Relaxed crystal structures

TmPdGe (Imm2), relaxed in r2SCAN:
{"group": "Imm2", "cell": {"a": 4.338, "b": 20.596, "c": 7.536}, "sites": [["Tm", "2a", 0, 0, 0], ["Tm", "2b", 0, 0.5, 0.081], ["Tm", "4d", 0, 0.1669, 0.0733], ["Tm", "4d", 0, 0.3331, 0.9984], ["Pd", "4d", 0, 0.1047, 0.7059], ["Pd", "4d", 0, 0.2676, 0.3645], ["Pd", "4d", 0, 0.4273, 0.7104], ["Ge", "4d", 0, 0.0652, 0.3799], ["Ge", "4d", 0, 0.2368, 0.6934], ["Ge", "4d", 0, 0.4074, 0.3779]]}

LaPdGe (P63/mmc), relaxed in r2SCAN:
{"group": "P6_3/mmc", "cell": {"a": 4.341, "c": 8.512}, "sites": [["La", "2a", 0, 0, 0], ["Pd", "2c", "1/3", "2/3", 0.25], ["Ge", "2d", "1/3", "2/3", 0.75]]}

AcPdGe (P63/mmc), relaxed in r2SCAN:
{"group": "P6_3/mmc", "cell": {"a": 4.403, "c": 8.907}, "sites": [["Ac", "2a", 0, 0, 0], ["Pd", "2c", "1/3", "2/3", 0.25], ["Ge", "2d", "1/3", "2/3", 0.75]]}

LaNiGe (P4/nmm), relaxed in r2SCAN:
{"group": "P4/nmm", "origin": 2, "cell": {"a": 4.275, "c": 6.883}, "sites": [["La", "2c", 0.25, 0.25, 0.6968], ["Ni", "2a", 0.75, 0.25, 0], ["Ge", "2c", 0.25, 0.25, 0.1792]]}

LaPdGe (P4/nmm), relaxed in r2SCAN:
{"group": "P4/nmm", "origin": 2, "cell": {"a": 4.473, "c": 6.884}, "sites": [["La", "2c", 0.25, 0.25, 0.6878], ["Pd", "2a", 0.75, 0.25, 0], ["Ge", "2c", 0.25, 0.25, 0.2031]]}

AcNiGe (P4/nmm), relaxed in r2SCAN:
{"group": "P4/nmm", "origin": 2, "cell": {"a": 4.339, "c": 7.288}, "sites": [["Ac", "2c", 0.25, 0.25, 0.698], ["Ni", "2a", 0.75, 0.25, 0], ["Ge", "2c", 0.25, 0.25, 0.1631]]}

PrNiGe (P4/nmm), relaxed in r2SCAN:
{"group": "P4/nmm", "origin": 2, "cell": {"a": 4.243, "c": 6.757}, "sites": [["Pr", "2c", 0.25, 0.25, 0.6938], ["Ni", "2a", 0.75, 0.25, 0], ["Ge", "2c", 0.25, 0.25, 0.1851]]}

NdNiGe (P4/nmm), relaxed in r2SCAN:
{"group": "P4/nmm", "origin": 2, "cell": {"a": 4.226, "c": 6.681}, "sites": [["Nd", "2c", 0.25, 0.25, 0.6943], ["Ni", "2a", 0.75, 0.25, 0], ["Ge", "2c", 0.25, 0.25, 0.1892]]}

SmNiGe (Pnma), relaxed in r2SCAN:
{"group": "Pnma", "cell": {"a": 7.123, "b": 4.27, "c": 7.275}, "sites": [["Sm", "4c", -0.0105, 0.25, 0.7059], ["Ni", "4c", 0.1905, 0.25, 0.0816], ["Ge", "4c", 0.3049, 0.25, 0.4113]]}

SmNiGe (P4/nmm), relaxed in r2SCAN:
{"group": "P4/nmm", "origin": 2, "cell": {"a": 4.197, "c": 6.55}, "sites": [["Sm", "2c", 0.25, 0.25, 0.6943], ["Ni", "2a", 0.75, 0.25, 0], ["Ge", "2c", 0.25, 0.25, 0.1959]]}

SmNiGe (I41md), relaxed in r2SCAN:
{"group": "I4_1md", "cell": {"a": 4.093, "c": 13.979}, "sites": [["Sm", "4a", 0, 0, 0], ["Ni", "4a", 0, 0, 0.5879], ["Ge", "4a", 0, 0, 0.419]]}

SmNiGe (P4/nmm), relaxed in PBEsol:
{"group": "P4/nmm", "origin": 2, "cell": {"a": 4.148, "c": 6.517}, "sites": [["Sm", "2c", 0.25, 0.25, 0.6895], ["Ni", "2a", 0.75, 0.25, 0], ["Ge", "2c", 0.25, 0.25, 0.1964]]}

SmNiGe (Pnma), relaxed in PBEsol:
{"group": "Pnma", "cell": {"a": 7.027, "b": 4.25, "c": 7.182}, "sites": [["Sm", "4c", -0.0126, 0.25, 0.7004], ["Ni", "4c", 0.1864, 0.25, 0.0823], ["Ge", "4c", 0.3101, 0.25, 0.4104]]}

SmNiGe (I41md), relaxed in PBEsol:
{"group": "I4_1md", "cell": {"a": 4.05, "c": 13.913}, "sites": [["Sm", "4a", 0, 0, 0], ["Ni", "4a", 0, 0, 0.5872], ["Ge", "4a", 0, 0, 0.4189]]}
